Relaxed crystal structures

Ag3SF2 (Immm), relaxed in r2SCAN:
{"group": "Immm", "cell": {"a": 3.446, "b": 5.04, "c": 11.01}, "sites": [["Ag", "2a", 0, 0, 0], ["Ag", "4i", 0, 0, 0.3344], ["S", "2d", 0.5, 0, 0.5], ["F", "4j", 0.5, 0, 0.1933]]}

SrAgSF (P4/nmm), relaxed in r2SCAN:
{"group": "P4/nmm", "origin": 2, "cell": {"a": 4.067, "c": 9.107}, "sites": [["Sr", "2c", 0.25, 0.25, 0.1549], ["Ag", "2b", 0.75, 0.25, 0.5], ["S", "2c", 0.25, 0.25, 0.6936], ["F", "2a", 0.75, 0.25, 0]]}

SrLaBi2S4F2 (P4mm), relaxed in r2SCAN:
{"group": "P4mm", "cell": {"a": 4.105, "c": 13.232}, "sites": [["F", "2c", 0.5, 0, 0], ["Sr", "1a", 0, 0, 0.1242], ["La", "1b", 0.5, 0.5, 0.8915], ["Bi", "1a", 0, 0, 0.6225], ["S", "1a", 0, 0, 0.8233], ["S", "1a", 0, 0, 0.3923], ["Bi", "1b", 0.5, 0.5, 0.3848], ["S", "1b", 0.5, 0.5, 0.1919], ["S", "1b", 0.5, 0.5, 0.6381]]}

SrAg3SF (P4/nmm), relaxed in r2SCAN:
{"group": "P4/nmm", "origin": 2, "cell": {"a": 4.044, "c": 13.458}, "sites": [["Sr", "2c", 0.25, 0.25, 0.1056], ["Ag", "4f", 0.75, 0.25, 0.3432], ["Ag", "2c", 0.25, 0.25, 0.5003], ["S", "2c", 0.25, 0.25, 0.7911], ["F", "2a", 0.75, 0.25, 0]]}

SrAg3SF (I4/mmm), no spin, relaxed in r2SCAN:
{"group": "I4/mmm", "cell": {"a": 4.054, "c": 26.934}, "sites": [["Ag", "2a", 0, 0, 0], ["Ag", "2b", 0, 0, 0.5], ["Ag", "8g", 0, 0.5, 0.0778], ["S", "4e", 0, 0, 0.1453], ["Sr", "4e", 0, 0, 0.3024], ["F", "4d", 0, 0.5, 0.25]]}

Sr3Ag10S2F4 (I4/mmm), relaxed in r2SCAN:
{"group": "I4/mmm", "cell": {"a": 4.059, "c": 41.034}, "sites": [["Sr", "2a", 0, 0, 0], ["F", "8g", 0, 0.5, 0.0352], ["Sr", "4e", 0, 0, 0.43], ["S", "4e", 0, 0, 0.1039], ["Ag", "8g", 0, 0.5, 0.1478], ["Ag", "4e", 0, 0, 0.1987], ["Ag", "4e", 0, 0, 0.3011], ["Ag", "4d", 0, 0.5, 0.25]]}

Na5Ca2SF2 (P-3m1), relaxed in r2SCAN:
{"group": "P-3m1", "cell": {"a": 3.837, "c": 21.68}, "sites": [["S", "1a", 0, 0, 0], ["Ca", "2d", "1/3", "2/3", 0.079], ["F", "2d", "2/3", "1/3", 0.1178], ["Na", "2d", "2/3", "1/3", 0.2284], ["Na", "2d", "1/3", "2/3", 0.3626], ["Na", "1b", 0, 0, 0.5]]}

Ag10Pb3S2F4 (I4/mmm), relaxed in r2SCAN:
{"group": "I4/mmm", "cell": {"a": 4.075, "c": 41.355}, "sites": [["Pb", "2a", 0, 0, 0], ["F", "8g", 0, 0.5, 0.0366], ["Pb", "4e", 0, 0, 0.4266], ["S", "4e", 0, 0, 0.106], ["Ag", "8g", 0, 0.5, 0.1495], ["Ag", "4e", 0, 0, 0.1997], ["Ag", "4e", 0, 0, 0.3002], ["Ag", "4d", 0, 0.5, 0.25]]}

Ag6SF2 (P-31m), relaxed in r2SCAN:
{"group": "P-31m", "cell": {"a": 5.503, "c": 5.524}, "sites": [["S", "1a", 0, 0, 0], ["F", "2c", "1/3", "2/3", 0], ["Ag", "6k", 0.3448, 0, 0.3061]]}

Ag6SF2 (P-31c), no spin, relaxed in r2SCAN:
{"group": "P-31c", "cell": {"a": 5.687, "c": 10.809}, "sites": [["S", "2b", 0, 0, 0], ["F", "4f", "1/3", "2/3", 0.9491], ["Ag", "12i", 0.3237, 0.9537, 0.1489]]}

Zr4C2SF2 (R3m), relaxed in r2SCAN:
{"group": "R3m", "cell": {"a": 3.36, "c": 39.736}, "sites": [["S", "3a", 0, 0, 0], ["Zr", "3a", 0, 0, 0.7128], ["Zr", "3a", 0, 0, 0.6205], ["C", "3a", 0, 0, 0.412], ["C", "3a", 0, 0, 0.2547], ["Zr", "3a", 0, 0, 0.1081], ["Zr", "3a", 0, 0, 0.8918], ["F", "3a", 0, 0, 0.8072], ["F", "3a", 0, 0, 0.5264]]}
